Relaxed structures from a DFT study of these cases:
- Ti vacancy in Ti5Si3 (P63/mcm)
- interstitial Si in Ti5Si3 (P63/mcm)
- interstitial Ti in Ti5Si3 (P63/mcm)
- Si on Ti's site in Ti5Si3 (P63/mcm)
- Ti on Si's site in Ti5Si3 (P63/mcm)
- Si vacancy in Ti5Si3 (P63/mcm)

They can include metastable forms and reference structures, such as a clean host or a free molecule. Learned potentials proposed many of the starting structures, and made any amorphous part.

A periodic cell (Si72Ti119), relaxed in r2SCAN:
191
Lattice="14.8872 0 0 -7.4436 12.8927 0 0 0 15.3462" pbc="T T T"
Ti 11.161 2.151 0
Ti 0 4.29 0.003
Ti 7.439 4.3 0.004
Ti -0.005 8.592 0.004
Ti 7.443 8.602 0.003
Ti 3.718 10.742 0
Si 2.929 0 1.167
Ti 0.915 1.587 1.248
Ti -6.529 11.306 1.248
Ti 5.584 0 1.296
Si 10.358 0 1.283
Ti 13.017 0 1.276
Ti 8.374 1.617 1.279
Si 5.985 2.526 1.289
Si 13.424 2.522 1.28
Si 2.267 3.908 1.27
Si 9.705 3.927 1.281
Ti -2.791 4.831 1.276
Ti 4.652 4.839 1.277
Si -0.803 6.436 1.288
Ti 1.86 6.436 1.284
Si 6.64 6.456 1.288
Ti 9.304 6.457 1.284
Ti -2.792 8.054 1.277
Ti 4.653 8.061 1.276
Si -5.177 8.985 1.27
Si 2.262 8.966 1.281
Si -1.459 10.367 1.289
Si 5.98 10.371 1.28
Ti 0.931 11.276 1.279
Ti 3.713 2.097 2.542
Ti -3.731 10.796 2.542
Ti 11.162 2.153 2.557
Ti 0.017 4.266 2.562
Ti 7.442 4.306 2.561
Ti -0.002 8.587 2.561
Ti 7.461 8.626 2.562
Ti 3.718 10.74 2.557
Si 4.594 0 3.837
Ti 9.291 0 3.837
Si 11.946 0 3.837
Ti 6.532 1.615 3.837
Ti 13.941 1.593 3.837
Si 1.478 2.436 3.837
Si 8.907 2.535 3.837
Si -2.257 3.915 3.837
Si 5.168 3.898 3.837
Ti 2.777 4.808 3.837
Ti 10.239 4.847 3.837
Si 0.801 6.432 3.837
Ti 5.574 6.439 3.837
Ti -1.87 6.453 3.837
Si 8.245 6.46 3.837
Ti 2.795 8.046 3.837
Ti -4.667 8.084 3.837
Si -2.276 8.995 3.837
Si 5.187 8.978 3.837
Si 1.463 10.358 3.837
Si -5.966 10.456 3.837
Ti -0.911 11.278 3.837
Ti 6.497 11.3 3.837
Ti 3.713 2.097 5.132
Ti 11.162 2.153 5.116
Ti 0.017 4.266 5.111
Ti 7.442 4.306 5.112
Ti -0.002 8.587 5.112
Ti 7.461 8.626 5.111
Ti 3.718 10.74 5.116
Ti -3.731 10.796 5.132
Ti 5.584 0 6.378
Si 10.358 0 6.39
Ti 13.017 0 6.397
Ti 0.915 1.587 6.425
Ti 8.374 1.617 6.394
Si 5.985 2.526 6.384
Si 13.424 2.522 6.393
Si 2.267 3.908 6.403
Si 9.705 3.927 6.392
Ti -2.791 4.831 6.397
Ti 4.652 4.839 6.396
Si -0.803 6.436 6.385
Ti 1.86 6.436 6.389
Si 6.64 6.456 6.385
Ti 9.304 6.457 6.389
Ti -2.792 8.054 6.396
Ti 4.653 8.061 6.397
Si -5.177 8.985 6.403
Si 2.262 8.966 6.392
Si -1.459 10.367 6.384
Si 5.98 10.371 6.393
Ti -6.529 11.306 6.425
Ti 0.931 11.276 6.394
Si 2.929 0 6.506
Ti 3.733 2.17 7.687
Ti 11.161 2.151 7.673
Ti 0 4.29 7.671
Ti 7.439 4.3 7.669
Ti -0.005 8.592 7.669
Ti 7.443 8.602 7.671
Ti -3.71 10.723 7.687
Ti 3.718 10.742 7.673
Si 4.512 0 8.928
Ti -1.858 6.443 8.948
Si 0.806 6.444 8.948
Ti 5.586 6.45 8.948
Si 8.249 6.449 8.948
Ti 1.858 0 9.002
Ti 9.302 0 8.951
Si 11.967 0 8.952
Ti 6.51 1.61 8.955
Ti 13.956 1.61 8.955
Si 1.46 2.527 8.955
Si 8.899 2.527 8.951
Si -2.263 3.918 8.952
Si 5.184 3.926 8.962
Ti 2.795 4.838 8.954
Ti 10.234 4.835 8.952
Ti -4.648 8.055 8.954
Ti 2.791 8.058 8.952
Si -2.259 8.966 8.962
Si 5.181 8.975 8.952
Si -5.983 10.366 8.955
Si 1.455 10.366 8.951
Ti -0.934 11.283 8.955
Ti 6.512 11.283 8.955
Ti 3.725 2.148 10.236
Ti 11.163 2.149 10.231
Ti 0.002 4.297 10.231
Ti 7.447 4.301 10.23
Ti 0.003 8.591 10.23
Ti 7.445 8.595 10.231
Ti -3.718 10.745 10.236
Ti 3.72 10.744 10.231
Si 2.919 0 11.51
Ti 5.588 0 11.51
Si 10.361 0 11.51
Ti 13.026 0 11.51
Ti 0.933 1.614 11.51
Ti 8.375 1.613 11.51
Si -1.459 2.527 11.51
Si 5.988 2.528 11.51
Si 2.265 3.922 11.51
Si 9.708 3.921 11.51
Ti -2.79 4.834 11.51
Ti 4.655 4.838 11.51
Si -0.804 6.444 11.51
Ti 1.861 6.447 11.51
Si 6.64 6.449 11.51
Ti 9.304 6.446 11.51
Ti -2.789 8.054 11.51
Ti 4.653 8.059 11.51
Si -5.178 8.97 11.51
Si 2.264 8.971 11.51
Si -1.455 10.364 11.51
Si 5.985 10.366 11.51
Ti -6.511 11.279 11.51
Ti 0.932 11.28 11.51
Ti 3.725 2.148 12.784
Ti 11.163 2.149 12.788
Ti 0.002 4.297 12.788
Ti 7.447 4.301 12.79
Ti 0.003 8.591 12.79
Ti 7.445 8.595 12.788
Ti -3.718 10.745 12.784
Ti 3.72 10.744 12.788
Ti 1.858 0 14.017
Si 4.512 0 14.091
Ti 9.302 0 14.069
Si 11.967 0 14.067
Ti 6.51 1.61 14.064
Ti 13.956 1.61 14.065
Si 1.46 2.527 14.064
Si 8.899 2.527 14.068
Si -2.263 3.918 14.067
Si 5.184 3.926 14.057
Ti 2.795 4.838 14.065
Ti 10.234 4.835 14.068
Ti -1.858 6.443 14.072
Si 0.806 6.444 14.071
Ti 5.586 6.45 14.072
Si 8.249 6.449 14.071
Ti -4.648 8.055 14.065
Ti 2.791 8.058 14.068
Si -2.259 8.966 14.057
Si 5.181 8.975 14.067
Si -5.983 10.366 14.064
Si 1.455 10.366 14.068
Ti -0.934 11.283 14.064
Ti 6.512 11.283 14.065
Ti 3.733 2.17 15.333
Ti -3.71 10.723 15.333

A periodic cell (Si71Ti120, net moment 1.3 μB), relaxed in r2SCAN:
191
Lattice="14.8872 0 0 -7.4436 12.8927 0 0 0 15.3462" pbc="T T T"
Ti 3.728 2.149 0.006
Ti 11.162 2.151 0
Ti 0.006 4.297 0.006
Ti 7.439 4.292 0.004
Ti -0.004 8.6 0.004
Ti 7.45 8.596 0.006
Ti -3.716 10.744 0.006
Ti 3.718 10.742 0
Ti 5.586 0 1.201
Si 2.896 0 1.258
Si 10.365 0 1.278
Ti 13.032 0 1.281
Ti 0.915 1.612 1.273
Ti 8.378 1.607 1.273
Si 5.987 2.506 1.304
Si 13.424 2.53 1.277
Si 2.275 3.904 1.306
Si 9.705 3.923 1.28
Ti -2.793 4.839 1.28
Ti 4.663 4.818 1.284
Si -0.803 6.449 1.283
Ti 1.867 6.439 1.283
Si 6.641 6.444 1.283
Ti 9.31 6.454 1.283
Ti -2.781 8.075 1.284
Ti 4.651 8.054 1.28
Si -5.169 8.989 1.306
Si 2.261 8.969 1.28
Si -1.457 10.387 1.304
Si 5.98 10.363 1.277
Ti 0.935 11.286 1.273
Ti 8.358 11.281 1.273
Ti 3.733 2.064 2.561
Ti 11.162 2.151 2.559
Ti 0.002 4.295 2.56
Ti 7.439 4.29 2.559
Ti -0.004 8.603 2.559
Ti 7.446 8.597 2.56
Ti 3.719 10.742 2.559
Ti -3.71 10.828 2.561
Ti 1.799 0 3.837
Ti 9.326 0 3.837
Si 11.979 0 3.837
Ti 6.511 1.542 3.837
Ti -0.924 1.617 3.837
Si 1.476 2.524 3.837
Si 8.892 2.521 3.837
Si -2.266 3.933 3.837
Si 5.177 3.866 3.837
Ti 2.797 4.832 3.837
Ti 10.227 4.827 3.837
Si 0.802 6.448 3.837
Ti 5.572 6.42 3.837
Si 8.245 6.445 3.837
Ti -1.871 6.472 3.837
Ti -4.647 8.06 3.837
Ti 2.783 8.065 3.837
Si -2.267 9.027 3.837
Si 5.177 8.96 3.837
Si -5.968 10.369 3.837
Si 1.448 10.372 3.837
Ti 6.52 11.276 3.837
Ti -0.933 11.351 3.837
Ti 3.733 2.064 5.112
Ti 11.162 2.151 5.114
Ti 0.002 4.295 5.113
Ti 7.439 4.29 5.114
Ti -0.004 8.603 5.114
Ti 7.446 8.597 5.113
Ti 3.719 10.742 5.114
Ti -3.71 10.828 5.112
Si 2.896 0 6.415
Si 10.365 0 6.396
Ti 13.032 0 6.392
Ti 0.915 1.612 6.4
Ti 8.378 1.607 6.4
Si 5.987 2.506 6.369
Si 13.424 2.53 6.396
Si 2.275 3.904 6.368
Si 9.705 3.923 6.394
Ti -2.793 4.839 6.393
Ti 4.663 4.818 6.389
Si -0.803 6.449 6.39
Ti 1.867 6.439 6.39
Si 6.641 6.444 6.39
Ti 9.31 6.454 6.39
Ti -2.781 8.075 6.389
Ti 4.651 8.054 6.393
Si -5.169 8.989 6.368
Si 2.261 8.969 6.394
Si -1.457 10.387 6.369
Si 5.98 10.363 6.396
Ti 0.935 11.286 6.4
Ti 8.358 11.281 6.4
Ti 5.586 0 6.472
Ti 3.728 2.149 7.667
Ti 11.162 2.151 7.673
Ti 0.006 4.297 7.667
Ti 7.439 4.292 7.669
Ti -0.004 8.6 7.669
Ti 7.45 8.596 7.667
Ti -3.716 10.744 7.667
Ti 3.718 10.742 7.673
Ti 9.3 0 8.949
Si 11.968 0 8.949
Ti 6.51 1.615 8.947
Si -2.262 3.92 8.947
Ti 2.79 4.831 8.941
Si 0.806 6.447 8.946
Si 8.249 6.446 8.946
Ti -4.654 8.062 8.941
Si 5.182 8.972 8.947
Ti -0.933 11.278 8.947
Ti 1.865 0 8.953
Si 4.523 0 8.977
Ti -0.932 1.612 8.95
Si 1.458 2.524 8.952
Si 8.901 2.527 8.955
Si 5.18 3.922 8.953
Ti 10.236 4.834 8.952
Ti -1.86 6.446 8.951
Ti 5.584 6.447 8.951
Ti 2.792 8.058 8.952
Si -2.264 8.971 8.953
Si -5.985 10.369 8.952
Si 1.457 10.366 8.955
Ti 6.512 11.281 8.95
Ti 11.166 2.149 10.231
Ti 3.72 2.154 10.231
Ti 0.001 4.298 10.229
Ti 7.443 4.301 10.23
Ti -0.001 8.592 10.23
Ti 7.444 8.595 10.229
Ti -3.724 10.738 10.231
Ti 3.723 10.743 10.231
Si 2.918 0 11.51
Ti 5.585 0 11.51
Si 10.359 0 11.51
Ti 13.025 0 11.51
Ti 0.932 1.612 11.51
Ti 8.373 1.613 11.51
Si -1.457 2.526 11.51
Si 5.983 2.529 11.51
Si 2.262 3.923 11.51
Si 9.706 3.92 11.51
Ti -2.791 4.832 11.51
Ti 4.651 4.836 11.51
Si -0.806 6.445 11.51
Ti 1.858 6.447 11.51
Si 6.637 6.448 11.51
Ti 9.302 6.446 11.51
Ti -2.793 8.056 11.51
Ti 4.653 8.061 11.51
Si 2.263 8.973 11.51
Si 9.706 8.97 11.51
Si -1.46 10.363 11.51
Si 5.986 10.367 11.51
Ti -6.512 11.28 11.51
Ti 0.929 11.279 11.51
Ti 11.166 2.149 12.789
Ti 3.72 2.154 12.788
Ti 0.001 4.298 12.791
Ti 7.443 4.301 12.789
Ti -0.001 8.592 12.789
Ti 7.444 8.595 12.791
Ti -3.724 10.738 12.788
Ti 3.723 10.743 12.789
Si 4.523 0 14.043
Ti 1.865 0 14.067
Ti 9.3 0 14.07
Si 11.968 0 14.07
Ti -0.932 1.612 14.069
Ti 6.51 1.615 14.072
Si 1.458 2.524 14.067
Si 8.901 2.527 14.064
Si -2.262 3.92 14.072
Si 5.18 3.922 14.066
Ti 2.79 4.831 14.078
Ti 10.236 4.834 14.068
Ti -1.86 6.446 14.069
Si 0.806 6.447 14.074
Ti 5.584 6.447 14.069
Si 8.249 6.446 14.074
Ti -4.654 8.062 14.078
Ti 2.792 8.058 14.068
Si -2.264 8.971 14.066
Si 5.182 8.972 14.072
Si -5.985 10.369 14.067
Si 1.457 10.366 14.064
Ti -0.933 11.278 14.072
Ti 6.512 11.281 14.069

A periodic cell (Si71Ti121), relaxed in r2SCAN:
192
Lattice="14.8872 0 0 -7.4436 12.8927 0 0 0 15.3462" pbc="T T T"
Ti 5.622 0 1.237
Si 10.37 0 1.275
Ti 13.04 0 1.285
Ti 0.92 1.62 1.267
Ti 8.386 1.614 1.268
Si -1.463 2.533 1.277
Si 5.995 2.531 1.263
Si 2.256 3.928 1.268
Si 9.709 3.922 1.275
Ti -2.792 4.838 1.279
Ti 4.65 4.836 1.275
Ti 1.859 6.449 1.274
Si 6.636 6.442 1.275
Ti 9.303 6.444 1.274
Si -0.807 6.45 1.275
Ti -2.793 8.057 1.275
Ti 4.652 8.055 1.279
Si 2.266 8.971 1.275
Si 9.7 8.964 1.268
Si -1.449 10.362 1.263
Si 5.981 10.36 1.277
Ti 0.942 11.279 1.268
Ti 8.363 11.273 1.267
Si 2.937 0 1.412
Ti 3.716 2.196 2.547
Ti -3.728 10.697 2.547
Ti 11.165 2.15 2.557
Ti -0.007 4.309 2.554
Ti 7.443 4.294 2.554
Ti 0 8.599 2.554
Ti 7.437 8.583 2.554
Ti 3.721 10.743 2.557
Ti 1.652 0 3.837
Ti 4.394 0 3.837
Ti 9.329 0 3.837
Si 11.975 0 3.837
Ti 6.526 1.561 3.837
Ti 13.945 1.629 3.837
Si 8.903 2.525 3.837
Si 1.447 2.553 3.837
Si -2.268 3.928 3.837
Si 5.189 3.925 3.837
Ti 2.795 4.846 3.837
Ti 10.231 4.83 3.837
Ti -1.86 6.448 3.837
Ti 5.584 6.444 3.837
Si 8.248 6.441 3.837
Si 0.805 6.452 3.837
Ti 10.239 8.046 3.837
Ti 2.788 8.062 3.837
Si -2.255 8.967 3.837
Si 5.176 8.965 3.837
Si 8.891 10.34 3.837
Si 1.459 10.368 3.837
Ti -0.917 11.331 3.837
Ti 6.501 11.264 3.837
Ti 11.165 2.15 5.116
Ti 3.716 2.196 5.126
Ti -0.007 4.309 5.119
Ti 7.443 4.294 5.119
Ti 0 8.599 5.119
Ti 7.437 8.583 5.119
Ti -3.728 10.697 5.126
Ti 3.721 10.743 5.116
Si 2.937 0 6.261
Ti 5.622 0 6.436
Si 10.37 0 6.398
Ti 13.04 0 6.388
Ti 0.92 1.62 6.406
Ti 8.386 1.614 6.405
Si -1.463 2.533 6.396
Si 5.995 2.531 6.41
Si 2.256 3.928 6.405
Si 9.709 3.922 6.398
Ti -2.792 4.838 6.394
Ti 4.65 4.836 6.398
Ti 1.859 6.449 6.399
Si 6.636 6.442 6.398
Ti 9.303 6.444 6.399
Si -0.807 6.45 6.398
Ti -2.793 8.057 6.398
Ti 4.652 8.055 6.394
Si 2.266 8.971 6.398
Si 9.7 8.964 6.405
Si -1.449 10.362 6.41
Si 5.981 10.36 6.396
Ti 0.942 11.279 6.405
Ti 8.363 11.273 6.406
Ti 3.715 2.135 7.678
Ti 11.166 2.15 7.675
Ti -0.004 4.301 7.678
Ti 7.449 4.302 7.679
Ti 0.005 8.591 7.679
Ti 7.44 8.592 7.678
Ti 3.722 10.743 7.675
Ti -3.729 10.757 7.678
Ti 1.882 0 8.918
Si 11.969 0 8.949
Si 5.182 3.918 8.946
Si -2.261 8.974 8.946
Si 4.537 0 8.971
Ti 9.303 0 8.951
Ti 6.519 1.616 8.963
Ti 13.956 1.61 8.952
Si 1.456 2.524 8.953
Si 8.905 2.528 8.956
Si -2.264 3.92 8.953
Ti 2.792 4.833 8.954
Ti 10.237 4.837 8.955
Ti -1.861 6.447 8.956
Si 0.805 6.445 8.958
Ti 5.583 6.446 8.956
Si 8.249 6.448 8.958
Ti -4.652 8.059 8.954
Ti 2.793 8.056 8.955
Si 5.18 8.973 8.953
Si -5.987 10.369 8.953
Si 1.462 10.364 8.956
Ti -0.925 11.277 8.963
Ti 6.512 11.283 8.952
Ti 11.167 2.148 10.232
Ti 3.723 2.152 10.229
Ti -0.001 4.295 10.233
Ti 7.444 4.298 10.234
Ti 0 8.595 10.234
Ti 7.443 8.598 10.233
Ti -3.721 10.741 10.229
Ti 3.723 10.744 10.232
Si 2.92 0 11.51
Ti 5.588 0 11.51
Si 10.361 0 11.51
Ti 13.023 0 11.51
Ti 0.931 1.609 11.51
Ti 8.376 1.613 11.51
Si -1.458 2.524 11.51
Si 5.986 2.527 11.51
Si 2.264 3.919 11.51
Si 9.709 3.921 11.51
Ti -2.79 4.833 11.51
Ti 4.653 4.836 11.51
Si -0.804 6.445 11.51
Ti 1.862 6.445 11.51
Si 6.639 6.447 11.51
Ti 9.305 6.448 11.51
Ti -2.791 8.057 11.51
Ti 4.654 8.059 11.51
Si -5.18 8.974 11.51
Si 2.265 8.972 11.51
Si -1.458 10.366 11.51
Si 5.986 10.369 11.51
Ti -6.512 11.283 11.51
Ti 0.932 11.279 11.51
Ti 11.167 2.148 12.788
Ti 3.723 2.152 12.79
Ti -0.001 4.295 12.786
Ti 7.444 4.298 12.786
Ti 0 8.595 12.786
Ti 7.443 8.598 12.786
Ti -3.721 10.741 12.79
Ti 3.723 10.744 12.788
Si 4.537 0 14.048
Ti 1.882 0 14.101
Ti 9.303 0 14.069
Si 11.969 0 14.07
Ti 6.519 1.616 14.056
Ti 13.956 1.61 14.067
Si 1.456 2.524 14.066
Si 8.905 2.528 14.063
Si -2.264 3.92 14.066
Si 5.182 3.918 14.074
Ti 2.792 4.833 14.065
Ti 10.237 4.837 14.064
Ti -1.861 6.447 14.064
Si 0.805 6.445 14.062
Ti 5.583 6.446 14.064
Si 8.249 6.448 14.062
Ti -4.652 8.059 14.065
Ti 2.793 8.056 14.064
Si -2.261 8.974 14.074
Si 5.18 8.973 14.066
Si -5.987 10.369 14.066
Si 1.462 10.364 14.063
Ti -0.925 11.277 14.056
Ti 6.512 11.283 14.067
Ti 3.715 2.135 15.341
Ti 11.166 2.15 15.344
Ti -0.004 4.301 15.342
Ti 7.449 4.302 15.341
Ti 0.005 8.591 15.341
Ti 7.44 8.592 15.342
Ti 3.722 10.743 15.344
Ti -3.729 10.757 15.341

A periodic cell (Si73Ti119), relaxed in r2SCAN:
192
Lattice="14.8872 0 0 -7.4436 12.8927 0 0 0 15.3462" pbc="T T T"
Ti 7.445 4.293 0.001
Ti -3.719 10.747 0.001
Ti 3.717 10.745 0.001
Ti 0 4.298 0.087
Si 2.919 0.001 1.289
Si 10.363 0.002 1.292
Ti 13.035 -0.001 1.281
Ti 0.936 1.609 1.282
Ti 8.373 1.613 1.273
Si 5.982 2.527 1.292
Si 13.408 2.513 1.262
Si 2.285 3.908 1.262
Si 9.707 3.918 1.289
Ti 4.648 4.842 1.281
Ti 12.091 4.831 1.282
Si 6.638 6.447 1.274
Ti 9.306 6.445 1.278
Si -0.806 6.471 1.262
Ti 1.86 6.453 1.282
Ti -2.796 8.051 1.281
Ti 4.65 8.058 1.278
Si -5.181 8.971 1.274
Si 2.261 8.973 1.289
Si -1.458 10.363 1.292
Si 5.986 10.367 1.274
Ti -6.512 11.283 1.278
Ti 0.932 11.282 1.273
Ti -1.861 12.891 1.273
Ti 3.694 2.165 2.558
Ti 11.194 2.165 2.558
Si 0 4.298 2.558
Ti 7.444 4.304 2.558
Ti 0 8.563 2.558
Ti 7.444 8.595 2.558
Ti -3.727 10.741 2.558
Ti 3.727 10.741 2.558
Ti 1.852 -0.001 3.835
Si 4.524 0.002 3.824
Si 11.968 0.001 3.826
Ti 6.515 1.613 3.843
Ti 13.951 1.609 3.833
Si 8.905 2.527 3.824
Si 5.18 3.918 3.826
Ti 2.796 4.831 3.833
Ti 10.239 4.842 3.835
Ti 5.582 6.445 3.837
Si 8.249 6.447 3.841
Ti -1.86 6.453 3.833
Ti -4.65 8.058 3.837
Ti 2.796 8.051 3.835
Si -2.261 8.973 3.826
Si 5.181 8.971 3.841
Si -5.986 10.367 3.841
Si 1.458 10.363 3.824
Ti -0.932 11.282 3.843
Ti 6.512 11.283 3.837
Ti 1.861 12.891 3.843
Si 1.48 2.513 3.854
Si 12.602 3.908 3.854
Si 0.806 6.471 3.854
Ti 0 4.298 5.028
Ti 3.736 2.144 5.12
Ti 11.154 2.139 5.12
Ti 7.442 4.293 5.115
Ti -0.003 8.61 5.12
Ti 7.444 8.595 5.118
Ti -3.717 10.745 5.115
Ti 3.719 10.747 5.115
Ti 5.583 0 6.394
Ti 13.03 0.006 6.387
Ti 0.93 1.617 6.374
Ti 8.374 1.611 6.394
Si -1.455 2.537 6.377
Si 5.987 2.526 6.401
Si 2.253 3.918 6.377
Si 9.707 3.923 6.398
Ti -2.787 4.832 6.374
Ti 4.645 4.835 6.387
Si -0.798 6.438 6.377
Ti 1.856 6.443 6.374
Si 6.637 6.445 6.393
Ti 9.302 6.447 6.395
Ti -2.788 8.052 6.387
Ti 4.654 8.06 6.395
Si -5.178 8.972 6.393
Si 2.266 8.971 6.398
Si -1.459 10.368 6.401
Si 5.984 10.369 6.393
Ti -6.512 11.279 6.395
Ti 0.93 11.281 6.394
Si -4.529 12.891 6.398
Si 2.917 12.891 6.401
Ti 3.716 2.153 7.672
Ti 11.171 2.152 7.672
Ti 0 4.298 7.652
Ti 7.445 4.298 7.673
Ti -0.001 8.589 7.672
Ti 7.444 8.595 7.673
Ti -3.723 10.745 7.673
Ti 3.721 10.742 7.673
Ti -0.931 1.616 8.947
Si 1.453 2.53 8.944
Si -2.257 3.923 8.944
Ti 2.788 4.832 8.947
Ti -1.857 6.445 8.947
Si 0.804 6.44 8.944
Ti 1.857 0.002 8.953
Si 4.524 0.003 8.953
Si 11.971 0 8.95
Ti 6.514 1.613 8.952
Si 8.906 2.527 8.953
Si 5.179 3.921 8.95
Ti 10.238 4.837 8.953
Ti 5.585 6.447 8.951
Si 8.249 6.446 8.953
Ti -4.653 8.06 8.951
Ti 2.792 8.054 8.953
Si -2.263 8.972 8.95
Si 5.18 8.972 8.953
Si -5.986 10.367 8.953
Si 1.457 10.363 8.953
Ti -0.932 11.281 8.952
Ti 6.512 11.279 8.951
Ti 1.862 12.891 8.952
Ti 3.715 2.152 10.231
Ti 11.172 2.152 10.231
Ti 0 4.298 10.231
Ti 7.444 4.298 10.231
Ti 0 8.588 10.231
Ti 7.444 8.595 10.231
Ti -3.722 10.744 10.231
Ti 3.722 10.744 10.231
Si 2.916 0 11.511
Si 10.363 0.003 11.509
Ti 13.03 0.002 11.509
Ti 0.931 1.616 11.515
Ti 8.374 1.613 11.51
Si -1.453 2.53 11.518
Si 5.982 2.527 11.509
Si 2.257 3.923 11.518
Si 9.708 3.921 11.511
Ti -2.788 4.832 11.515
Ti 4.649 4.837 11.509
Si -0.804 6.44 11.518
Ti 1.857 6.445 11.515
Si 6.638 6.446 11.509
Ti 9.303 6.447 11.51
Ti -2.792 8.054 11.509
Ti 4.653 8.06 11.51
Si -5.18 8.972 11.509
Si 2.263 8.972 11.511
Si -1.457 10.363 11.509
Si 5.986 10.367 11.509
Ti -6.512 11.279 11.51
Ti 0.932 11.281 11.51
Ti -1.862 12.891 11.51
Ti 3.716 2.152 12.79
Ti 11.171 2.153 12.79
Ti 0 4.298 12.809
Ti 7.442 4.298 12.788
Ti 0.001 8.589 12.79
Ti 7.444 8.595 12.788
Ti -3.721 10.742 12.788
Ti 3.723 10.745 12.788
Ti 1.858 0.006 14.074
Ti 9.305 0 14.068
Ti -0.93 1.617 14.088
Ti 6.513 1.611 14.068
Si 1.455 2.537 14.084
Si 8.901 2.526 14.061
Si -2.253 3.918 14.084
Si 5.18 3.923 14.064
Ti 2.787 4.832 14.088
Ti 10.242 4.835 14.074
Ti -1.856 6.443 14.088
Si 0.798 6.438 14.084
Ti 5.585 6.447 14.066
Si 8.25 6.445 14.068
Ti -4.654 8.06 14.066
Ti 2.788 8.052 14.074
Si -2.266 8.971 14.064
Si 5.178 8.972 14.068
Si -5.984 10.369 14.068
Si 1.459 10.368 14.061
Ti -0.93 11.281 14.068
Ti 6.512 11.279 14.066
Si -2.917 12.891 14.061
Si 4.529 12.891 14.064
Ti 3.733 2.139 15.342
Ti 11.151 2.144 15.342
Ti 0.003 8.61 15.342
Ti 7.444 8.595 15.344
